Relaxed structures: P21/m Ta2Se3(10-1) on Fm-3m ZrN(100)

3 cells of Ta2Se3(10-1) on 10 of ZrN(100), with [010] along [01-2]; the film is strained by +3.3% and +0.0% in the plane and −1.1% along its normal. The learned potential PET-MAD placed the film on the substrate, for up to three pairs of terminations. DFT then relaxed up to 6 Å on each side of the interface, with the rest of the substrate held and the rest of the film rigid, and the same atoms of each slab alone.

The interface (60 N, 36 Se, 24 Ta and 60 Zr atoms), relaxed in r2SCAN+rVV10:
180
Lattice="3.2387 9.716 0 -9.716 3.2387 0 0 0 38.4" pbc="T T F"
N -9.712 3.24 7.398
N -6.473 3.24 7.398
N -3.234 3.24 7.398
N 0.004 3.24 7.398
N -6.473 6.478 7.398
N -3.234 6.478 7.398
N 0.004 6.478 7.398
N -6.473 9.717 7.398
N -3.234 9.717 7.398
N 0.004 9.717 7.398
Zr -4.856 1.62 7.601
Zr -1.618 1.62 7.601
Zr -8.095 4.858 7.601
Zr -4.856 4.858 7.601
Zr -1.618 4.858 7.601
Zr -8.095 8.097 7.601
Zr -4.857 8.097 7.601
Zr -1.618 8.097 7.601
Zr 1.621 8.097 7.601
Zr -4.856 11.336 7.601
N -4.856 1.619 9.753
N -1.617 1.619 9.753
Zr -6.478 3.237 9.785
Zr -3.239 3.237 9.785
Zr -0.001 3.238 9.785
N -8.095 4.857 9.753
N -4.856 4.857 9.753
N -1.617 4.857 9.753
Zr -6.478 6.476 9.785
Zr -3.239 6.476 9.785
Zr -0.001 6.476 9.785
N -8.095 8.096 9.753
N -4.856 8.096 9.753
N -1.617 8.096 9.753
N 1.621 8.096 9.753
Zr -6.478 9.715 9.785
Zr -3.239 9.715 9.785
Zr 0 9.715 9.785
Zr 3.238 9.715 9.785
N -4.856 11.335 9.753
N 0 0 12.062
Zr -4.858 1.619 12.062
Zr -1.619 1.619 12.062
N -6.477 3.239 12.062
N -3.239 3.239 12.062
N 0 3.239 12.062
Zr -8.097 4.858 12.062
Zr -4.858 4.858 12.062
Zr -1.619 4.858 12.062
Zr 1.619 4.858 12.062
N -6.477 6.477 12.062
N -3.239 6.477 12.062
N 0 6.477 12.062
Zr -4.858 8.097 12.062
Zr -1.619 8.097 12.062
Zr 1.619 8.097 12.062
N -6.477 9.716 12.062
N -3.239 9.716 12.062
N 0 9.716 12.062
Zr -4.858 11.335 12.062
Zr 0 0 14.352
N -4.858 1.619 14.352
N -1.619 1.619 14.352
Zr -6.477 3.239 14.352
Zr -3.239 3.239 14.352
Zr 0 3.239 14.352
N -8.097 4.858 14.352
N -4.858 4.858 14.352
N -1.619 4.858 14.352
N 1.619 4.858 14.352
Zr -6.477 6.477 14.352
Zr -3.239 6.477 14.352
Zr 0 6.477 14.352
N -4.858 8.097 14.352
N -1.619 8.097 14.352
N 1.619 8.097 14.352
Zr -6.477 9.716 14.352
Zr -3.239 9.716 14.352
Zr 0 9.716 14.352
N -4.858 11.335 14.352
Zr -1.61 1.612 16.607
Zr -8.084 4.846 16.635
Zr -4.859 4.851 16.623
Zr -1.617 4.85 16.608
Zr -8.091 8.104 16.62
Zr -4.871 8.099 16.637
Zr -1.627 8.102 16.609
Zr 1.626 8.099 16.614
Zr -4.862 11.33 16.635
Zr -1.624 11.335 16.616
N -9.712 3.239 16.69
N -6.476 3.236 16.72
N -3.237 3.231 16.676
N 0.009 3.237 16.71
N -6.476 6.475 16.726
N -3.244 6.474 16.717
N -0.001 6.482 16.702
N -6.478 9.718 16.708
N -3.244 9.713 16.717
N 0.001 9.716 16.66
N -1.604 1.608 18.849
N -1.612 4.837 18.832
N 1.607 4.896 18.84
N -1.636 8.114 18.837
N 1.603 8.123 18.844
Zr -0.003 0.024 18.908
Zr -6.445 3.216 18.93
Zr -3.211 3.23 18.886
Zr 0.019 3.259 18.914
N -4.846 4.832 18.879
N -8.083 4.853 18.902
Zr -6.475 6.471 18.921
Zr -3.231 6.462 18.9
Zr -0.025 6.481 18.905
N -4.858 8.085 18.913
Zr -6.518 9.719 18.947
Zr -3.247 9.686 18.918
Zr -0.006 9.712 18.872
N -1.609 11.324 18.865
N -4.854 11.328 18.971
Se -1.294 6.417 21.542
Se -2.463 3.162 21.603
Se -0.217 9.615 21.602
Se -9.528 3.68 21.711
Se -8.455 6.912 21.666
Se -7.308 10.147 21.681
Se -5.85 2.521 21.884
Se -4.755 5.759 21.932
Se -3.638 8.966 21.907
Ta -7.079 4.731 22.424
Ta -5.98 7.968 22.415
Ta -4.909 11.174 22.404
Ta -0.596 2.545 23.26
Ta 0.492 5.726 23.258
Ta 1.579 9.008 23.299
Ta -3.466 1.669 23.439
Ta -2.347 4.973 23.412
Ta -1.282 8.167 23.43
Ta -6.704 2.786 24.404
Ta -5.624 6.021 24.422
Ta -4.538 9.261 24.419
Se -7.972 4.998 24.785
Se -6.892 8.233 24.776
Se -5.806 11.474 24.768
Se -1.632 1.091 25.085
Se -4.222 3.759 25.107
Se -0.567 4.321 25.084
Se -3.135 6.997 25.117
Se 0.537 7.526 25.076
Se -2.062 10.233 25.112
Se -6.822 2.817 27.491
Se -5.743 6.056 27.491
Se -4.663 9.294 27.491
Se 0.378 2.215 27.581
Se 1.457 5.454 27.581
Se 2.537 8.693 27.581
Se -3.027 1.552 27.786
Se -1.947 4.791 27.786
Se -0.868 8.029 27.786
Ta -4.331 3.786 28.092
Ta -3.251 7.025 28.092
Ta -2.172 10.264 28.092
Ta -7.5 4.844 29.216
Ta -6.42 8.083 29.216
Ta -5.34 11.321 29.216
Ta -0.751 0.79 29.359
Ta 0.328 4.029 29.359
Ta 1.408 7.267 29.359
Ta -3.914 1.854 30.109
Ta -2.835 5.092 30.109
Ta -1.755 8.331 30.109
Se -5.141 4.06 30.604
Se -4.062 7.299 30.604
Se -2.982 10.537 30.604
Se -1.553 2.861 30.883
Se -0.473 6.1 30.883
Se 0.606 9.339 30.883
Se -8.628 3.425 31.029
Se -7.548 6.663 31.029
Se -6.469 9.902 31.029

The strained slab of P21/m Ta2Se3(10-1) alone (36 Se and 24 Ta atoms), relaxed in r2SCAN+rVV10:
60
Lattice="3.2387 9.716 0 -9.716 3.2387 0 0 0 23.04" pbc="T T F"
Se -1.169 6.436 6.72
Se -0.073 9.529 6.717
Se -8.277 6.923 6.806
Se -7.228 10.147 6.839
Se -9.386 3.711 6.927
Se -2.36 3.091 6.987
Se -5.834 2.458 7.264
Se -4.696 5.741 7.256
Se -3.652 8.992 7.253
Ta -7.03 4.695 7.732
Ta -5.95 7.949 7.728
Ta -4.935 11.183 7.735
Ta -0.328 2.728 8.436
Ta 0.599 5.674 8.4
Ta -2.294 5.132 8.539
Ta 1.626 8.856 8.486
Ta -3.667 1.436 8.634
Ta -1.313 8.307 8.636
Ta -6.67 2.77 9.749
Ta -5.549 6.01 9.742
Ta -4.516 9.242 9.739
Se -1.618 1.13 10.085
Se -7.913 5.017 10.071
Se -6.852 8.214 10.076
Se -5.795 11.464 10.089
Se -0.577 4.403 10.268
Se 0.505 7.508 10.257
Se -4.208 3.722 10.367
Se -3.086 6.978 10.375
Se -2.047 10.198 10.435
Se -6.771 2.793 12.731
Se -5.692 6.032 12.731
Se -4.612 9.27 12.731
Se 0.429 2.191 12.82
Se 1.508 5.43 12.82
Se 2.588 8.669 12.82
Se -2.976 1.528 13.026
Se -1.897 4.767 13.026
Se -0.817 8.005 13.026
Ta -4.28 3.762 13.332
Ta -3.2 7.001 13.332
Ta -2.121 10.24 13.332
Ta -7.449 4.82 14.456
Ta -6.369 8.059 14.456
Ta -5.29 11.297 14.456
Ta -0.7 0.766 14.599
Ta 0.379 4.005 14.599
Ta 1.459 7.243 14.599
Ta -3.863 1.83 15.349
Ta -2.784 5.068 15.349
Ta -1.704 8.307 15.349
Se -5.09 4.036 15.844
Se -4.011 7.275 15.844
Se -2.931 10.513 15.844
Se -1.502 2.838 16.123
Se -0.422 6.076 16.123
Se 0.657 9.315 16.123
Se -8.577 3.401 16.268
Se -7.498 6.639 16.268
Se -6.418 9.878 16.268
